Relaxed structures from a DFT study of an adlayer of atomic H on Al-terminated Al3Ti(110)

They can include metastable forms and reference structures, such as a clean host or a free molecule. Learned potentials proposed many of the starting structures, and made any amorphous part.

A slab (Al66H30Ti18), relaxed in rev-vdW-DF2 with the first 48 atoms held:
114
Lattice="10.842 0 0 -2.7105 12.9145 0 0 0 22.5" pbc="T T F"
Al 1.355 2.152 6
Al 4.066 2.152 6
Al 6.776 2.152 6
Al 9.487 2.152 6
Al -1.355 6.457 6
Al 1.355 6.457 6
Al 4.066 6.457 6
Al 6.776 6.457 6
Al -1.355 10.762 6
Al 1.355 10.762 6
Al 4.066 10.762 6
Al 6.776 10.762 6
Al 0 0 7.355
Ti 2.711 0 7.355
Al 5.421 0 7.355
Ti 8.132 0 7.355
Ti 0 4.305 7.355
Al 2.71 4.305 7.355
Ti 5.421 4.305 7.355
Al 8.132 4.305 7.355
Al 0 8.61 7.355
Ti 2.711 8.61 7.355
Al 5.421 8.61 7.355
Ti 8.131 8.61 7.355
Al 1.355 2.152 8.71
Al 4.066 2.152 8.71
Al 6.776 2.152 8.71
Al 9.487 2.152 8.71
Al -1.355 6.457 8.71
Al 1.355 6.457 8.71
Al 4.066 6.457 8.71
Al 6.776 6.457 8.71
Al -1.355 10.762 8.71
Al 1.355 10.762 8.71
Al 4.066 10.762 8.71
Al 6.776 10.762 8.71
Ti 0 0 10.066
Al 2.711 0 10.066
Ti 5.421 0 10.066
Al 8.132 0 10.066
Al 0 4.305 10.066
Ti 2.71 4.305 10.066
Al 5.421 4.305 10.066
Ti 8.132 4.305 10.066
Ti 0 8.61 10.066
Al 2.711 8.61 10.066
Ti 5.421 8.61 10.066
Al 8.131 8.61 10.066
Al 1.353 2.149 11.393
Al 6.785 2.161 11.444
Al 6.797 6.417 11.445
Al 1.347 6.505 11.415
Al 4.07 6.463 11.411
Al -1.346 10.721 11.399
Al 1.346 10.733 11.412
Al 6.777 10.75 11.425
Al 4.05 10.799 11.442
Al 4.035 2.141 11.513
Al 9.509 2.163 11.476
Al -1.354 6.476 11.454
Al 5.447 8.537 12.621
Al 0.017 8.613 12.625
Al 0.019 0.094 12.681
Al 2.662 4.193 12.673
Al 5.427 0.165 12.775
Al 8.118 4.153 12.758
Ti 0.004 4.383 12.848
Ti 2.758 8.642 12.823
Ti 8.131 8.605 12.831
Ti -0.041 12.859 12.801
Ti 5.366 4.309 12.886
Ti 5.491 12.89 12.854
H 3.867 4.761 13.928
H 1.423 5.047 13.872
H -1.355 12.213 13.943
H 1.315 12.219 13.921
Al 1.331 2.123 14.01
H 6.691 8.764 14.01
H 4.2 8.973 13.976
H 6.939 12.527 14.016
Al 6.751 6.346 14.147
H 8.308 1.231 14.232
Al 4.042 6.585 14.186
Al -1.397 6.725 14.24
Al -1.328 10.45 14.221
Al 1.46 10.468 14.239
Al 6.87 10.679 14.197
Al 4.156 10.872 14.173
H 5.514 0.997 14.331
Al 6.751 2.276 14.306
H 5.127 3.211 14.335
H -0.842 5.106 14.302
Al 1.418 6.847 14.262
H 2.556 0.709 14.444
H 0.242 3.584 14.442
Al 9.597 2.52 14.517
H 5.925 4.859 14.518
H 4.71 12.49 14.462
Al 3.935 1.882 14.579
H 8.685 8.398 14.583
H 2.189 8.659 14.583
H 2.51 2.94 14.901
H 0.112 1.417 14.968
H 5.397 7.031 15.195
H 8.075 6.06 15.261
H 2.741 6.196 15.348
H 0.045 7.074 15.328
H 0.071 10.277 15.345
H 5.517 10.331 15.254
H 2.797 11.102 15.296
H 8.181 11.025 15.355
H 6.837 2.33 15.89
H 9.215 2.84 16.027
H 4.152 1.663 16.144

A slab (Al66H30Ti18), relaxed in rev-vdW-DF2 with the first 48 atoms held:
114
Lattice="10.842 0 0 -2.7105 12.9145 0 0 0 22.5" pbc="T T F"
Al 1.355 2.152 6
Al 4.066 2.152 6
Al 6.776 2.152 6
Al 9.487 2.152 6
Al -1.355 6.457 6
Al 1.355 6.457 6
Al 4.066 6.457 6
Al 6.776 6.457 6
Al -1.355 10.762 6
Al 1.355 10.762 6
Al 4.066 10.762 6
Al 6.776 10.762 6
Al 0 0 7.355
Ti 2.711 0 7.355
Al 5.421 0 7.355
Ti 8.132 0 7.355
Ti 0 4.305 7.355
Al 2.71 4.305 7.355
Ti 5.421 4.305 7.355
Al 8.132 4.305 7.355
Al 0 8.61 7.355
Ti 2.711 8.61 7.355
Al 5.421 8.61 7.355
Ti 8.131 8.61 7.355
Al 1.355 2.152 8.71
Al 4.066 2.152 8.71
Al 6.776 2.152 8.71
Al 9.487 2.152 8.71
Al -1.355 6.457 8.71
Al 1.355 6.457 8.71
Al 4.066 6.457 8.71
Al 6.776 6.457 8.71
Al -1.355 10.762 8.71
Al 1.355 10.762 8.71
Al 4.066 10.762 8.71
Al 6.776 10.762 8.71
Ti 0 0 10.066
Al 2.711 0 10.066
Ti 5.421 0 10.066
Al 8.132 0 10.066
Al 0 4.305 10.066
Ti 2.71 4.305 10.066
Al 5.421 4.305 10.066
Ti 8.132 4.305 10.066
Ti 0 8.61 10.066
Al 2.711 8.61 10.066
Ti 5.421 8.61 10.066
Al 8.131 8.61 10.066
Al 9.515 2.133 11.435
Al 6.807 2.176 11.425
Al 1.367 6.447 11.414
Al 9.476 6.444 11.435
Al 6.772 6.489 11.416
Al 4.03 10.712 11.375
Al 6.824 10.718 11.36
Al -1.357 10.803 11.447
Al 1.34 10.761 11.428
Al 1.376 2.143 11.478
Al 4.115 2.134 11.455
Al 4.071 6.463 11.467
Al 0.022 8.541 12.624
Al 5.464 8.579 12.631
Al 0.021 0.058 12.699
Al 5.481 0.096 12.681
Al 2.761 4.092 12.749
Al 8.168 4.222 12.678
H 5.454 11.051 12.724
Ti 2.74 8.632 12.85
Ti 8.188 8.65 12.833
Ti 5.426 12.847 12.82
Ti 0.014 4.307 12.902
Ti 5.457 4.367 12.902
Ti 0.028 12.904 12.952
H 6.903 5.056 13.867
H -1.205 9.071 13.942
H 1.503 4.718 13.979
H 1.301 8.735 14.02
H 4.123 12.222 14.018
H 6.807 12.244 13.972
H 1.58 12.526 13.973
Al 6.792 2.148 14.103
Al 9.4 2.172 14.159
Al -1.288 6.461 14.16
Al 1.435 6.537 14.178
Al 1.442 10.678 14.219
Al -1.248 10.921 14.232
H 3.032 1.249 14.252
H 4.617 5.13 14.341
Al 4.1 6.762 14.266
Al 6.913 6.838 14.28
Al 4.062 10.445 14.295
Al 6.931 10.468 14.278
H 8.118 0.796 14.392
Al 1.222 1.936 14.389
H -0.05 3.345 14.413
H 5.735 3.607 14.526
H -0.588 4.924 14.497
Al 4.194 2.574 14.624
H 3.33 8.526 14.603
H 7.666 8.584 14.605
H -0.516 12.482 14.634
H 5.57 1.393 14.989
H 10.456 1.335 15.169
H 8.059 2.793 15.166
H 0.095 7.044 15.202
H 2.721 6.163 15.323
H 8.223 6.175 15.332
H 0.124 10.278 15.282
H 5.503 10.282 15.349
H 5.53 7.093 15.352
H 2.733 11.037 15.408
H 8.262 11.078 15.387
H 1.666 2.432 15.832
H 3.959 2.835 16.172

A slab (Al66H30Ti18), relaxed in rev-vdW-DF2 with the first 48 atoms held:
114
Lattice="10.842 0 0 -2.7105 12.9145 0 0 0 22.5" pbc="T T F"
Al 1.355 2.152 6
Al 4.066 2.152 6
Al 6.776 2.152 6
Al 9.487 2.152 6
Al -1.355 6.457 6
Al 1.355 6.457 6
Al 4.066 6.457 6
Al 6.776 6.457 6
Al -1.355 10.762 6
Al 1.355 10.762 6
Al 4.066 10.762 6
Al 6.776 10.762 6
Al 0 0 7.355
Ti 2.711 0 7.355
Al 5.421 0 7.355
Ti 8.132 0 7.355
Ti 0 4.305 7.355
Al 2.71 4.305 7.355
Ti 5.421 4.305 7.355
Al 8.132 4.305 7.355
Al 0 8.61 7.355
Ti 2.711 8.61 7.355
Al 5.421 8.61 7.355
Ti 8.131 8.61 7.355
Al 1.355 2.152 8.71
Al 4.066 2.152 8.71
Al 6.776 2.152 8.71
Al 9.487 2.152 8.71
Al -1.355 6.457 8.71
Al 1.355 6.457 8.71
Al 4.066 6.457 8.71
Al 6.776 6.457 8.71
Al -1.355 10.762 8.71
Al 1.355 10.762 8.71
Al 4.066 10.762 8.71
Al 6.776 10.762 8.71
Ti 0 0 10.066
Al 2.711 0 10.066
Ti 5.421 0 10.066
Al 8.132 0 10.066
Al 0 4.305 10.066
Ti 2.71 4.305 10.066
Al 5.421 4.305 10.066
Ti 8.132 4.305 10.066
Ti 0 8.61 10.066
Al 2.711 8.61 10.066
Ti 5.421 8.61 10.066
Al 8.131 8.61 10.066
Al 9.493 2.13 11.445
Al 6.783 2.153 11.406
Al 1.373 6.42 11.439
Al -1.358 6.467 11.408
Al 6.772 6.495 11.418
Al 4.026 10.709 11.366
Al 6.82 10.714 11.364
Al -1.358 10.807 11.446
Al 1.338 10.76 11.433
Al 1.355 2.149 11.474
Al 4.092 2.161 11.485
Al 4.069 6.457 11.464
Al 0.021 8.54 12.623
Al 5.44 8.575 12.634
Al 0.027 0.057 12.707
Al 5.463 0.095 12.683
Al 8.112 4.187 12.652
H 5.426 11.038 12.729
Al 2.704 4.126 12.784
Ti 2.72 8.618 12.85
Ti 8.17 8.656 12.83
Ti 5.413 12.832 12.818
Ti -0.046 4.304 12.902
Ti 5.458 4.373 12.9
Ti 0.026 12.913 12.955
H 9.32 4.793 13.946
H 6.884 5.07 13.881
H -1.222 9.065 13.943
H 1.269 8.738 14.012
H 4.078 12.215 13.988
H 6.784 12.234 13.975
H 1.57 12.525 13.987
Al 6.789 2.149 14.083
Al 9.402 2.073 14.165
Al 1.365 6.382 14.155
Al -1.359 6.596 14.188
Al 1.437 10.667 14.226
Al -1.256 10.93 14.228
H 2.983 1.247 14.286
Al 4.045 6.725 14.263
Al 6.858 6.855 14.281
Al 4.053 10.434 14.29
Al 6.923 10.468 14.286
H 8.093 0.758 14.407
Al 1.238 2.052 14.375
H -0.169 3.359 14.429
H 4.648 5.127 14.358
H 5.725 3.6 14.515
H 0.57 4.891 14.499
Al 4.181 2.566 14.599
H 3.278 8.427 14.605
H 7.64 8.636 14.602
H -0.527 12.479 14.63
H 5.58 1.398 14.986
H 8.098 2.8 15.112
H 10.499 1.291 15.151
H -0.004 7.044 15.199
H 2.683 6.083 15.288
H 0.112 10.28 15.283
H 8.188 6.218 15.357
H 5.489 7.1 15.35
H 5.489 10.281 15.351
H 2.734 11.03 15.415
H 8.248 11.08 15.385
H 1.614 2.443 15.869
H 3.943 2.823 16.149

A slab (Al66H33Ti18), relaxed in rev-vdW-DF2 with the first 48 atoms held:
117
Lattice="10.842 0 0 -2.7105 12.9145 0 0 0 22.5" pbc="T T F"
Al 1.355 2.152 6
Al 4.066 2.152 6
Al 6.776 2.152 6
Al 9.487 2.152 6
Al -1.355 6.457 6
Al 1.355 6.457 6
Al 4.066 6.457 6
Al 6.776 6.457 6
Al -1.355 10.762 6
Al 1.355 10.762 6
Al 4.066 10.762 6
Al 6.776 10.762 6
Al 0 0 7.355
Ti 2.711 0 7.355
Al 5.421 0 7.355
Ti 8.132 0 7.355
Ti 0 4.305 7.355
Al 2.71 4.305 7.355
Ti 5.421 4.305 7.355
Al 8.132 4.305 7.355
Al 0 8.61 7.355
Ti 2.711 8.61 7.355
Al 5.421 8.61 7.355
Ti 8.131 8.61 7.355
Al 1.355 2.152 8.71
Al 4.066 2.152 8.71
Al 6.776 2.152 8.71
Al 9.487 2.152 8.71
Al -1.355 6.457 8.71
Al 1.355 6.457 8.71
Al 4.066 6.457 8.71
Al 6.776 6.457 8.71
Al -1.355 10.762 8.71
Al 1.355 10.762 8.71
Al 4.066 10.762 8.71
Al 6.776 10.762 8.71
Ti 0 0 10.066
Al 2.711 0 10.066
Ti 5.421 0 10.066
Al 8.132 0 10.066
Al 0 4.305 10.066
Ti 2.71 4.305 10.066
Al 5.421 4.305 10.066
Ti 8.132 4.305 10.066
Ti 0 8.61 10.066
Al 2.711 8.61 10.066
Ti 5.421 8.61 10.066
Al 8.131 8.61 10.066
Al 9.503 2.14 11.426
Al 1.361 2.16 11.45
Al 6.804 2.158 11.419
Al 1.384 6.497 11.371
Al 4.032 6.477 11.438
Al 6.804 6.509 11.379
Al 9.458 6.511 11.388
Al -1.381 10.737 11.431
Al 1.386 10.723 11.387
Al 4.046 10.713 11.381
Al 6.808 10.718 11.37
Al 4.071 2.148 11.5
Al 0.047 8.602 12.635
Al 5.466 8.614 12.635
Al 0.01 0.061 12.695
Al 2.707 4.181 12.748
Al 8.134 4.223 12.679
H 0.018 6.14 12.688
H 5.466 6.136 12.729
Al 5.423 0.145 12.803
H 0.05 11.079 12.777
H 5.407 11.053 12.756
Ti 5.445 12.853 12.829
Ti -0.042 4.355 12.858
Ti 5.423 4.366 12.993
Ti 2.759 8.582 12.978
Ti 8.182 8.642 12.975
Ti -0.02 12.865 12.951
H 1.364 4.935 14
H 6.903 5.016 13.992
H 1.462 12.244 13.993
H 4.07 12.235 13.981
H 6.82 12.294 14
Al 6.819 2.176 14.088
H 9.529 5.003 14.08
Al 1.225 2.086 14.214
Al 9.425 2.158 14.168
Al 1.438 6.697 14.341
Al -1.338 6.751 14.342
Al 4.085 10.478 14.325
Al 6.861 10.529 14.329
Al -1.335 10.591 14.339
H 8.107 0.799 14.419
H -0.072 3.466 14.425
Al 4.083 6.666 14.37
Al 6.887 6.805 14.383
Al 1.472 10.437 14.375
H 2.799 0.951 14.46
H 5.513 1.167 14.514
H 4.589 5.033 14.49
H -0.849 12.235 14.473
Al 3.958 2.352 14.592
H 5.625 3.429 14.558
H 3.717 8.505 14.575
H 1.847 8.565 14.6
H -1.685 8.734 14.558
H 7.285 8.675 14.604
H -0.208 1.466 15.204
H 8.095 2.809 15.171
H 2.151 2.886 15.31
H 0.052 6.905 15.422
H 5.51 7.023 15.415
H 0.09 10.235 15.394
H 5.466 10.341 15.413
H 2.722 6.204 15.491
H 8.188 6.285 15.519
H 2.774 10.967 15.506
H 8.145 11.024 15.477
H 4.218 2.246 16.162

A slab (Al66H33Ti18), relaxed in rev-vdW-DF2 with the first 48 atoms held:
117
Lattice="10.842 0 0 -2.7105 12.9145 0 0 0 22.5" pbc="T T F"
Al 1.355 2.152 6
Al 4.066 2.152 6
Al 6.776 2.152 6
Al 9.487 2.152 6
Al -1.355 6.457 6
Al 1.355 6.457 6
Al 4.066 6.457 6
Al 6.776 6.457 6
Al -1.355 10.762 6
Al 1.355 10.762 6
Al 4.066 10.762 6
Al 6.776 10.762 6
Al 0 0 7.355
Ti 2.711 0 7.355
Al 5.421 0 7.355
Ti 8.132 0 7.355
Ti 0 4.305 7.355
Al 2.71 4.305 7.355
Ti 5.421 4.305 7.355
Al 8.132 4.305 7.355
Al 0 8.61 7.355
Ti 2.711 8.61 7.355
Al 5.421 8.61 7.355
Ti 8.131 8.61 7.355
Al 1.355 2.152 8.71
Al 4.066 2.152 8.71
Al 6.776 2.152 8.71
Al 9.487 2.152 8.71
Al -1.355 6.457 8.71
Al 1.355 6.457 8.71
Al 4.066 6.457 8.71
Al 6.776 6.457 8.71
Al -1.355 10.762 8.71
Al 1.355 10.762 8.71
Al 4.066 10.762 8.71
Al 6.776 10.762 8.71
Ti 0 0 10.066
Al 2.711 0 10.066
Ti 5.421 0 10.066
Al 8.132 0 10.066
Al 0 4.305 10.066
Ti 2.71 4.305 10.066
Al 5.421 4.305 10.066
Ti 8.132 4.305 10.066
Ti 0 8.61 10.066
Al 2.711 8.61 10.066
Ti 5.421 8.61 10.066
Al 8.131 8.61 10.066
Al 1.336 2.144 11.395
Al 6.752 2.146 11.4
Al 1.374 6.496 11.366
Al 4.03 6.499 11.387
Al 6.79 6.485 11.367
Al 9.443 6.473 11.358
Al -1.349 10.728 11.423
Al 4.034 10.726 11.388
Al 6.816 10.717 11.425
Al 9.486 2.149 11.507
Al 4.048 2.155 11.482
Al 1.345 10.779 11.453
Al -0.029 8.601 12.645
Al 5.39 0.1 12.719
Al 10.792 0.056 12.718
Al 5.456 8.634 12.706
H 5.461 11.133 12.727
Ti 8.124 0.019 12.776
Al 2.716 4.164 12.787
Al 8.108 4.184 12.778
Ti -0.018 4.375 12.815
Ti 5.388 4.365 12.791
H 5.445 6.162 12.806
Ti 8.147 8.526 12.779
H 0.034 6.178 12.868
Ti 2.719 8.611 12.875
Ti 0 12.875 12.926
H 6.855 12.324 13.799
H -1.504 12.303 13.918
Al 6.755 2.098 14.048
Al 1.326 2.15 13.988
H 1.363 4.914 13.993
H 6.742 4.911 14.008
H 9.451 4.921 13.994
H 4.009 4.963 13.954
H 4.086 12.317 13.982
H 1.329 8.935 14.065
Al -1.512 10.489 14.184
Al 1.288 10.796 14.22
H 5.365 3.377 14.337
Al 1.388 6.648 14.29
Al 6.799 6.659 14.283
Al 9.416 6.707 14.251
Al 3.978 6.766 14.325
Al 4.004 10.554 14.269
H 2.532 0.932 14.449
H 8.144 0.922 14.388
H 2.618 3.182 14.428
H 7.989 3.202 14.432
H 0.052 3.45 14.404
Al 4.129 1.996 14.544
Al 9.524 2.166 14.527
H 8.49 8.611 14.549
H 3.324 8.621 14.617
H 0.577 12.32 14.55
H 0.216 1.296 14.917
Al 6.891 9.638 14.975
H -0.123 10.188 15.216
H 5.877 1.45 15.273
H 0.019 6.893 15.346
H 5.311 10.495 15.349
H 2.613 11.072 15.341
H 8.14 6.217 15.435
H 5.379 6.784 15.367
H 8.126 10.884 15.411
H 2.706 6.197 15.461
H 3.854 2.153 16.107
H 9.318 2.354 16.1
H 6.796 8.809 16.347

A slab (Al66H33Ti18), relaxed in rev-vdW-DF2 with the first 48 atoms held:
117
Lattice="10.842 0 0 -2.7105 12.9145 0 0 0 22.5" pbc="T T F"
Al 1.355 2.152 6
Al 4.066 2.152 6
Al 6.776 2.152 6
Al 9.487 2.152 6
Al -1.355 6.457 6
Al 1.355 6.457 6
Al 4.066 6.457 6
Al 6.776 6.457 6
Al -1.355 10.762 6
Al 1.355 10.762 6
Al 4.066 10.762 6
Al 6.776 10.762 6
Al 0 0 7.355
Ti 2.711 0 7.355
Al 5.421 0 7.355
Ti 8.132 0 7.355
Ti 0 4.305 7.355
Al 2.71 4.305 7.355
Ti 5.421 4.305 7.355
Al 8.132 4.305 7.355
Al 0 8.61 7.355
Ti 2.711 8.61 7.355
Al 5.421 8.61 7.355
Ti 8.131 8.61 7.355
Al 1.355 2.152 8.71
Al 4.066 2.152 8.71
Al 6.776 2.152 8.71
Al 9.487 2.152 8.71
Al -1.355 6.457 8.71
Al 1.355 6.457 8.71
Al 4.066 6.457 8.71
Al 6.776 6.457 8.71
Al -1.355 10.762 8.71
Al 1.355 10.762 8.71
Al 4.066 10.762 8.71
Al 6.776 10.762 8.71
Ti 0 0 10.066
Al 2.711 0 10.066
Ti 5.421 0 10.066
Al 8.132 0 10.066
Al 0 4.305 10.066
Ti 2.71 4.305 10.066
Al 5.421 4.305 10.066
Ti 8.132 4.305 10.066
Ti 0 8.61 10.066
Al 2.711 8.61 10.066
Ti 5.421 8.61 10.066
Al 8.131 8.61 10.066
Al 1.367 2.154 11.403
Al 6.782 2.155 11.407
Al 1.368 6.507 11.385
Al 4.03 6.497 11.389
Al 6.796 6.498 11.386
Al 9.454 6.501 11.396
Al -1.336 10.738 11.422
Al 1.346 10.742 11.434
Al 4.029 10.716 11.382
Al 6.823 10.717 11.389
Al 4.047 2.157 11.526
Al 9.477 2.159 11.507
Al 5.417 8.6 12.631
Al -0.005 8.666 12.615
Al 2.694 4.23 12.708
Al 8.115 4.218 12.705
H 5.436 6.147 12.733
H 5.398 11.062 12.719
Al 0.003 0.134 12.786
Al 5.426 0.139 12.792
H 0.014 6.162 12.789
Ti 0.019 12.858 12.823
Ti 5.444 12.857 12.818
Ti -0.04 4.368 12.892
Ti 5.384 4.36 12.877
Ti 2.717 8.597 12.96
Ti 8.117 8.592 12.962
Al 1.358 2.183 14.018
Al 6.775 2.215 14.045
H 1.365 4.951 14.03
H 6.769 4.95 14.041
H -1.349 12.269 13.973
H 1.355 12.312 14.029
H 4.071 12.251 13.987
H 6.79 12.274 14.018
H 4.043 4.96 14.071
H 9.494 4.95 14.122
Al -1.408 6.712 14.344
Al 1.388 6.721 14.335
Al -1.35 10.517 14.267
Al 1.347 10.539 14.27
Al 4.01 10.497 14.328
Al 6.832 10.501 14.33
H 2.621 0.836 14.424
H 8.097 0.893 14.385
H 5.405 3.382 14.444
Al 4.014 6.726 14.359
Al 6.805 6.718 14.352
H 0.1 1.137 14.471
H 5.561 1.12 14.483
Al 3.983 2.121 14.534
H 0.044 3.398 14.456
H -1.744 8.639 14.541
H 1.728 8.681 14.529
Al 9.412 2.199 14.562
H 3.615 8.595 14.598
H 7.206 8.611 14.591
H 2.407 2.973 15.041
H 7.761 2.94 15.156
H -0.003 6.937 15.399
H 5.413 6.905 15.429
H -0.006 10.302 15.404
H 5.417 10.348 15.392
H 2.688 11.008 15.429
H 8.155 11.006 15.426
H 2.694 6.241 15.505
H 8.114 6.242 15.508
H 4.203 1.959 16.109
H 9.646 2.046 16.134

A slab (Al66H33Ti18), relaxed in rev-vdW-DF2 with the first 48 atoms held:
117
Lattice="10.842 0 0 -2.7105 12.9145 0 0 0 22.5" pbc="T T F"
Al 1.355 2.152 6
Al 4.066 2.152 6
Al 6.776 2.152 6
Al 9.487 2.152 6
Al -1.355 6.457 6
Al 1.355 6.457 6
Al 4.066 6.457 6
Al 6.776 6.457 6
Al -1.355 10.762 6
Al 1.355 10.762 6
Al 4.066 10.762 6
Al 6.776 10.762 6
Al 0 0 7.355
Ti 2.711 0 7.355
Al 5.421 0 7.355
Ti 8.132 0 7.355
Ti 0 4.305 7.355
Al 2.71 4.305 7.355
Ti 5.421 4.305 7.355
Al 8.132 4.305 7.355
Al 0 8.61 7.355
Ti 2.711 8.61 7.355
Al 5.421 8.61 7.355
Ti 8.131 8.61 7.355
Al 1.355 2.152 8.71
Al 4.066 2.152 8.71
Al 6.776 2.152 8.71
Al 9.487 2.152 8.71
Al -1.355 6.457 8.71
Al 1.355 6.457 8.71
Al 4.066 6.457 8.71
Al 6.776 6.457 8.71
Al -1.355 10.762 8.71
Al 1.355 10.762 8.71
Al 4.066 10.762 8.71
Al 6.776 10.762 8.71
Ti 0 0 10.066
Al 2.711 0 10.066
Ti 5.421 0 10.066
Al 8.132 0 10.066
Al 0 4.305 10.066
Ti 2.71 4.305 10.066
Al 5.421 4.305 10.066
Ti 8.132 4.305 10.066
Ti 0 8.61 10.066
Al 2.711 8.61 10.066
Ti 5.421 8.61 10.066
Al 8.131 8.61 10.066
Al 1.366 2.144 11.396
Al 6.782 2.13 11.415
Al 1.385 6.518 11.39
Al 4.037 6.48 11.362
Al 6.818 6.461 11.361
Al 9.468 6.491 11.378
Al 6.852 10.711 11.383
Al 4.033 10.763 11.368
Al 4.081 2.138 11.484
Al 9.531 2.133 11.507
Al -1.314 10.735 11.486
Al 1.362 10.787 11.452
Al 0.096 0.014 12.69
Al 5.472 0.038 12.725
Al 5.472 8.549 12.662
Al 0.001 8.676 12.717
Ti 2.791 0.009 12.838
Al 2.734 4.149 12.784
Al 8.134 4.155 12.784
Ti 0.003 4.349 12.812
Ti 5.409 4.349 12.789
H 5.475 6.145 12.825
H 0.001 6.153 12.802
Ti 8.132 8.527 12.79
Ti 2.754 8.625 12.862
H 5.44 11.054 12.926
Ti 5.506 12.845 12.92
H -1.392 12.125 13.629
H 1.449 5.035 13.86
H 4.144 9.191 13.947
Al 1.403 2.103 13.986
H 4.084 4.849 14.016
H 6.793 4.921 13.982
H 9.534 4.876 14.041
H 7.012 12.296 13.981
Al 6.826 2.021 14.1
Al 7.022 10.47 14.245
Al 1.341 10.658 14.21
H 8.422 1.069 14.344
H 5.386 3.299 14.296
Al -1.304 6.646 14.292
Al 4.115 6.605 14.264
Al 6.918 6.685 14.265
Al 1.533 6.835 14.337
Al 4.085 10.94 14.305
H 2.58 0.843 14.45
H 2.668 3.15 14.447
H 7.984 3.222 14.431
H 0.241 3.52 14.416
H 0.519 12.133 14.407
Al 4.164 1.933 14.539
Al 9.639 2.384 14.578
H 2.22 8.584 14.619
H 7.759 8.552 14.557
H 4.864 12.433 14.585
H 0.235 1.343 14.933
Al -1.418 9.521 15.052
H 5.591 10.288 15.231
H 5.498 6.834 15.348
H 6.04 1.504 15.423
H 2.816 6.182 15.43
H 8.226 6.184 15.43
H 0.149 6.777 15.363
H 0.159 10.201 15.42
H 2.732 11.133 15.368
H 8.249 10.801 15.496
H 3.919 2.083 16.106
H 9.414 2.606 16.141
H -1.43 8.559 16.345
